Relaxed surfaces of CdMg2Te4Ag2 (P-3m1)

Miller indices refer to the conventional cell with roughly a = 4.3 Å, c = 14.1 Å. A slab's termination, or an adsorbate's site, needn't be the most stable one. Unless it was free, the lattice is the bulk crystal's, which may come from another functional.

A (10-11) slab (6 Ag, 3 Cd, 6 Mg and 12 Te atoms), relaxed in r2SCAN+rVV10 with the first 11 atoms held:
27
Lattice="4.3188 0 0 2.1594 14.8441 0 0 0 24.9327" pbc="T T F"
Te 4.319 14.336 10.494
Te 2.159 10.64 10.82
Mg 4.319 8.708 11.605
Ag 2.159 4.086 11.69
Te 2.159 6.855 12.411
Te 4.319 2.335 12.522
Cd 4.319 12.017 12.466
Ag 4.319 5.104 13.243
Mg 2.159 0.482 13.328
Te 2.159 13.394 14.113
Te 4.319 9.698 14.439
Te 2.188 11.787 6.733
Mg 2.17 9.504 8.267
Cd 4.348 12.561 8.303
Ag 4.324 4.899 8.425
Te 4.328 7.719 8.552
Te 2.165 3.172 8.839
Ag 2.166 6.09 9.686
Mg 4.32 1.358 9.901
Mg 2.16 7.831 15.031
Ag 4.321 3.099 15.247
Te 4.321 6.018 16.093
Te 2.162 1.471 16.381
Ag 2.161 4.29 16.508
Cd 4.324 11.472 16.63
Mg 2.162 14.529 16.666
Te 2.165 12.247 18.2

A (10-10) slab (6 Ag, 3 Cd, 6 Mg and 12 Te atoms), relaxed in r2SCAN+rVV10 with the first 9 atoms held:
27
Lattice="4.3188 0 0 0 14.3651 0 0 0 24.3739" pbc="T T F"
Te 2.159 5.01 10.94
Ag 2.159 7.871 10.94
Te 2.159 12.618 10.94
Cd 0 0 12.187
Mg 0 3.419 12.187
Mg 0 10.946 12.187
Te 2.159 1.747 13.434
Ag 2.159 6.494 13.434
Te 2.159 9.356 13.434
Te 1.112 12.688 6.822
Te 0.914 5.559 6.932
Ag 2.134 7.78 8.128
Mg 3.038 4.321 8.187
Mg 3.246 11.74 8.257
Cd 1.679 0.301 8.639
Te 3.866 1.889 9.498
Ag 0.011 6.466 9.53
Te 4.165 9.346 9.508
Ag 4.308 7.899 14.844
Te 0.154 5.019 14.866
Te 0.453 12.476 14.876
Cd 2.64 14.064 15.735
Mg 1.072 2.625 16.117
Ag 2.185 6.585 16.246
Mg 1.281 10.045 16.187
Te 3.405 8.806 17.442
Te 3.207 1.678 17.551

A (10-12) slab (16 Ag, 8 Cd, 16 Mg and 32 Te atoms), relaxed in r2SCAN+rVV10 with the first 30 atoms held:
72
Lattice="8.6377 0 0 0 16.1961 0 0 0 27.6696" pbc="T T F"
Te 0 3.292 11.725
Te 4.319 3.292 11.725
Te 2.159 11.767 11.922
Te 6.478 11.767 11.922
Mg 2.159 1.305 12.097
Mg 6.478 1.305 12.097
Mg 0 9.709 12.256
Mg 4.319 9.709 12.256
Te 0 15.443 12.43
Te 4.319 15.443 12.43
Te 2.159 7.722 12.627
Te 6.478 7.722 12.627
Ag 0 5.829 13.047
Ag 4.319 5.829 13.047
Cd 0 12.741 13.835
Cd 4.319 12.741 13.835
Ag 0 3.457 14.623
Ag 4.319 3.457 14.623
Te 2.159 1.564 15.043
Te 6.478 1.564 15.043
Te 0 10.04 15.239
Te 4.319 10.04 15.239
Mg 0 15.774 15.414
Mg 4.319 15.774 15.414
Mg 2.159 7.981 15.573
Mg 6.478 7.981 15.573
Te 2.159 13.715 15.748
Te 6.478 13.715 15.748
Te 0 5.995 15.944
Te 4.319 5.995 15.944
Te 0 12.845 8.082
Te 2.115 4.869 8.154
Te 6.522 4.869 8.154
Ag 4.319 6.588 8.247
Te 4.319 9.414 8.417
Te 4.319 13.409 8.457
Cd 0 15.508 8.535
Mg 4.319 3.179 8.917
Mg 0 2.919 8.974
Te 2.201 0.952 9.09
Te 6.437 0.952 9.09
Mg 2.265 11.37 9.069
Mg 6.372 11.37 9.069
Ag 0 6.533 9.162
Te 0 9.331 9.347
Ag 2.435 7.877 9.818
Ag 6.202 7.877 9.818
Cd 2.449 14.407 10.428
Cd 6.189 14.407 10.428
Ag 2.118 5.299 10.993
Ag 6.52 5.299 10.993
Ag 2.201 3.988 16.676
Ag 6.437 3.988 16.676
Cd 1.87 11.075 17.242
Cd 6.768 11.075 17.242
Ag 1.883 1.41 17.851
Ag 6.754 1.41 17.851
Te 4.319 16.151 18.323
Ag 4.319 2.753 18.507
Te 2.118 8.334 18.579
Te 6.52 8.334 18.579
Mg 2.054 14.113 18.601
Mg 6.584 14.113 18.601
Mg 4.319 6.367 18.696
Mg 0 6.107 18.752
Cd 4.319 9.974 19.134
Te 0 12.073 19.212
Te 0 16.068 19.253
Ag 0 2.698 19.422
Te 2.203 4.417 19.515
Te 6.434 4.417 19.515
Te 4.319 12.637 19.587

A (10-13) slab (8 Ag, 4 Cd, 8 Mg and 16 Te atoms), relaxed in r2SCAN+rVV10 with the first 16 atoms held:
36
Lattice="4.3188 0 0 2.1594 18.228 0 0 0 25.0725" pbc="T T F"
Te 2.159 0.111 10.216
Te 4.319 14.233 10.173
Mg 2.159 16.318 10.22
Cd 4.319 11.321 11.062
Te 4.319 4.303 11.909
Mg 2.159 6.324 11.905
Ag 2.159 2.365 11.977
Te 4.319 8.409 11.952
Te 2.159 11.931 13.121
Ag 4.319 17.974 13.095
Mg 4.319 14.015 13.167
Te 2.159 16.036 13.164
Cd 2.159 9.019 14.01
Te 2.159 2.001 14.856
Mg 4.319 4.022 14.853
Te 2.159 6.106 14.899
Te 4.319 2.046 6.967
Te 2.159 16.214 7.202
Mg 4.319 18.116 7.411
Ag 2.159 3.409 8.115
Cd 2.159 13.581 8.303
Te 2.159 6.643 8.808
Te 2.159 10.741 8.868
Ag 4.319 4.872 9.041
Mg 4.319 8.615 9.104
Ag 4.319 2.177 9.861
Ag 2.159 18.163 15.211
Mg 2.159 11.724 15.969
Ag 2.159 15.467 16.032
Te 4.319 9.599 16.204
Te 4.319 13.696 16.265
Cd 4.319 6.758 16.769
Ag 4.319 16.93 16.957
Mg 2.159 2.223 17.661
Te 4.319 4.126 17.871
Te 4.319 0.066 18.106
